Relaxed crystal structures

TbTiSi (P4/nmm), relaxed in PBEsol:
{"group": "P4/nmm", "origin": 2, "cell": {"a": 4.003, "c": 7.506}, "sites": [["Tb", "2c", 0.25, 0.25, 0.3457], ["Ti", "2a", 0.75, 0.25, 0], ["Si", "2c", 0.25, 0.25, 0.7648]]}
